Relaxed structures: P-421m BaS3(100) on Fddd RuAl2(001)

2 cells of BaS3(100) on 3 of RuAl2(001), with [001] along [010]; the film is strained by +2.6% and −4.4% in the plane and −0.2% along its normal. The learned potential PET-MAD placed the film on the substrate, for up to three pairs of terminations. DFT then relaxed up to 6 Å on each side of the interface, with the rest of the substrate held and the rest of the film rigid, and the same atoms of each slab alone.

The interface (66 Al, 12 Ba, 33 Ru and 36 S atoms), relaxed in r2SCAN+rVV10:
147
Lattice="6.8574 4.0471 0 -7.0114 4.0471 0 0 0 57.6" pbc="T T F"
Al -1.258 3.387 6.804
Al 3.365 3.387 6.804
Al -3.526 4.701 6.807
Al 1.097 4.701 6.807
Al 5.72 4.701 6.807
Al 0.976 7.434 6.804
Ru 1.117 2.02 7.006
Ru -1.272 6.067 7.006
Ru 3.351 6.067 7.006
Al -4.659 2.719 9.071
Al -0.036 2.719 9.071
Al 4.587 2.719 9.071
Al -4.752 5.369 9.073
Al -0.129 5.369 9.073
Al 4.494 5.369 9.073
Ru -2.391 4.043 9.15
Ru 2.232 4.043 9.15
Ru -0.156 8.09 9.15
Al -0.057 1.334 11.278
Al -2.333 2.709 11.278
Al 2.29 2.709 11.278
Ru -4.701 4.045 11.308
Ru -0.078 4.045 11.308
Ru 4.545 4.045 11.308
Al -2.446 5.381 11.278
Al 2.177 5.381 11.278
Al -0.098 6.756 11.278
Al 1.172 0.692 13.469
Ru -1.194 2.023 13.469
Ru 3.429 2.024 13.469
Al -3.56 3.356 13.469
Al 1.063 3.356 13.469
Al 5.686 3.356 13.469
Al -1.217 4.739 13.469
Al 3.406 4.739 13.469
Ru 1.04 6.071 13.469
Al -1.14 0.692 15.662
Ru -3.506 2.024 15.662
Ru 1.117 2.023 15.662
Al -1.249 3.356 15.662
Al 3.374 3.356 15.662
Al -3.528 4.739 15.662
Al 1.095 4.739 15.662
Ru -1.271 6.071 15.662
Al 0.986 7.403 15.662
Ru 0 0 17.855
Al 2.257 1.332 17.855
Al -4.646 2.715 17.855
Al -0.023 2.715 17.855
Al 4.6 2.715 17.855
Ru -2.389 4.047 17.855
Ru 2.234 4.047 17.855
Al -0.131 5.379 17.855
Al 4.492 5.379 17.855
Al -0.054 1.332 20.048
Al -2.334 2.715 20.048
Al 2.289 2.715 20.048
Ru -4.7 4.047 20.048
Ru -0.077 4.047 20.048
Ru 4.546 4.047 20.048
Al -2.443 5.379 20.048
Al 2.18 5.379 20.048
Al -0.1 6.762 20.048
Al 1.172 0.692 22.241
Ru -1.194 2.023 22.241
Ru 3.429 2.024 22.241
Al -3.56 3.356 22.241
Al 1.063 3.356 22.241
Al 5.686 3.356 22.241
Al -1.217 4.739 22.241
Al 3.406 4.739 22.241
Ru 1.04 6.071 22.241
Al -1.128 0.697 24.432
Ru 1.13 2.031 24.433
Al -1.26 3.362 24.425
Al 3.394 3.359 24.446
Al -3.533 4.745 24.434
Al 1.11 4.727 24.431
Ru -1.271 6.072 24.426
Ru 3.353 6.064 24.442
Al 0.999 7.391 24.439
Al 2.246 1.351 26.638
Al -0.022 2.736 26.598
Ru -6.994 4.048 26.605
Ru -2.401 4.046 26.612
Al -0.12 5.417 26.598
Al 4.51 5.377 26.641
Al -4.627 2.705 26.66
Ru 2.261 4.059 26.658
Al -2.406 6.726 26.665
Ru -0.141 4.087 28.693
Al 0.013 1.339 28.812
Ru -4.698 4.098 28.791
Ru 4.658 4.066 28.773
Al 2.453 2.682 28.915
Al -2.258 2.82 28.855
Al 2.101 5.306 28.914
Al -0.166 6.783 28.87
Al -2.349 5.365 28.994
S 3.746 5.582 30.507
S 1.149 3.657 30.604
S -5.952 4.117 30.783
Ba -0.601 2.026 32.519
S -4.878 4.431 32.616
Ba 3.289 3.3 32.675
S -1.683 5.122 32.735
S -0.906 6.852 33.587
S -2.816 1.911 34.623
S 0.817 3.99 34.576
S -1.151 1.455 35.802
S 2.406 3.472 35.825
Ba -2.11 4.905 35.816
Ba 1.257 6.952 35.773
S 2.042 1.806 37.01
S 5.47 3.83 37.01
S -3.303 2.754 38.023
S 0.126 4.778 38.023
Ba -0.386 1.864 39.226
S -4.902 3.29 39.241
Ba 3.043 3.888 39.226
S -1.473 5.313 39.241
S -4.592 4.971 40.434
S -1.164 6.994 40.434
S -2.681 1.997 41.452
S 0.748 4.02 41.452
S -1.081 1.46 42.666
S 2.348 3.483 42.666
Ba -2.166 4.913 42.659
Ba 1.262 6.937 42.659
S 2.042 1.806 43.867
S 5.47 3.83 43.867
S -3.303 2.754 44.88
S 0.126 4.778 44.88
Ba -0.419 1.875 46.113
S -4.931 3.275 46.053
Ba 3.01 3.899 46.113
S -1.503 5.299 46.053
S -4.599 4.947 47.255
S -1.171 6.97 47.255
S -2.638 1.838 48.466
S 0.791 3.861 48.466
Ba -2.214 4.923 49.332
Ba 1.214 6.946 49.332
S -1.001 1.257 49.69
S 2.427 3.28 49.69
S 2.131 1.587 50.818
S 5.56 3.61 50.818

The strained slab of P-421m BaS3(100) alone (12 Ba and 36 S atoms), relaxed in r2SCAN+rVV10:
48
Lattice="6.8574 4.0471 0 -7.0114 4.0471 0 0 0 33.6" pbc="T T F"
S -3.136 2.573 6.938
S 0.293 4.597 6.938
S -4.767 3.094 8.082
S -1.339 5.118 8.082
Ba -0.363 1.896 8.392
Ba 3.066 3.918 8.393
S -4.472 4.822 9.291
S -1.043 6.846 9.291
S -2.647 1.956 10.48
S 0.782 3.98 10.479
Ba -2.139 4.918 11.599
Ba 1.289 6.942 11.599
S -1.029 1.446 11.689
S 2.399 3.47 11.689
S 2.065 1.797 12.865
S 5.493 3.82 12.865
S -3.28 2.745 13.878
S 0.149 4.769 13.878
Ba -0.363 1.855 15.081
S -4.879 3.281 15.096
Ba 3.066 3.879 15.081
S -1.45 5.304 15.096
S -4.569 4.962 16.289
S -1.141 6.985 16.289
S -2.658 1.988 17.307
S 0.771 4.011 17.307
S -1.058 1.451 18.521
S 2.371 3.474 18.521
Ba -2.143 4.904 18.514
Ba 1.285 6.927 18.514
S 2.065 1.797 19.722
S 5.493 3.82 19.722
S -3.28 2.745 20.735
S 0.149 4.769 20.735
S -4.908 3.266 21.908
S -1.48 5.29 21.908
Ba -0.396 1.866 21.968
Ba 3.033 3.889 21.968
S -4.577 4.938 23.11
S -1.148 6.961 23.11
S -2.615 1.829 24.321
S 0.814 3.852 24.321
Ba -2.191 4.914 25.187
Ba 1.237 6.937 25.187
S -0.978 1.248 25.545
S 2.45 3.271 25.545
S 2.154 1.578 26.673
S 5.583 3.601 26.673
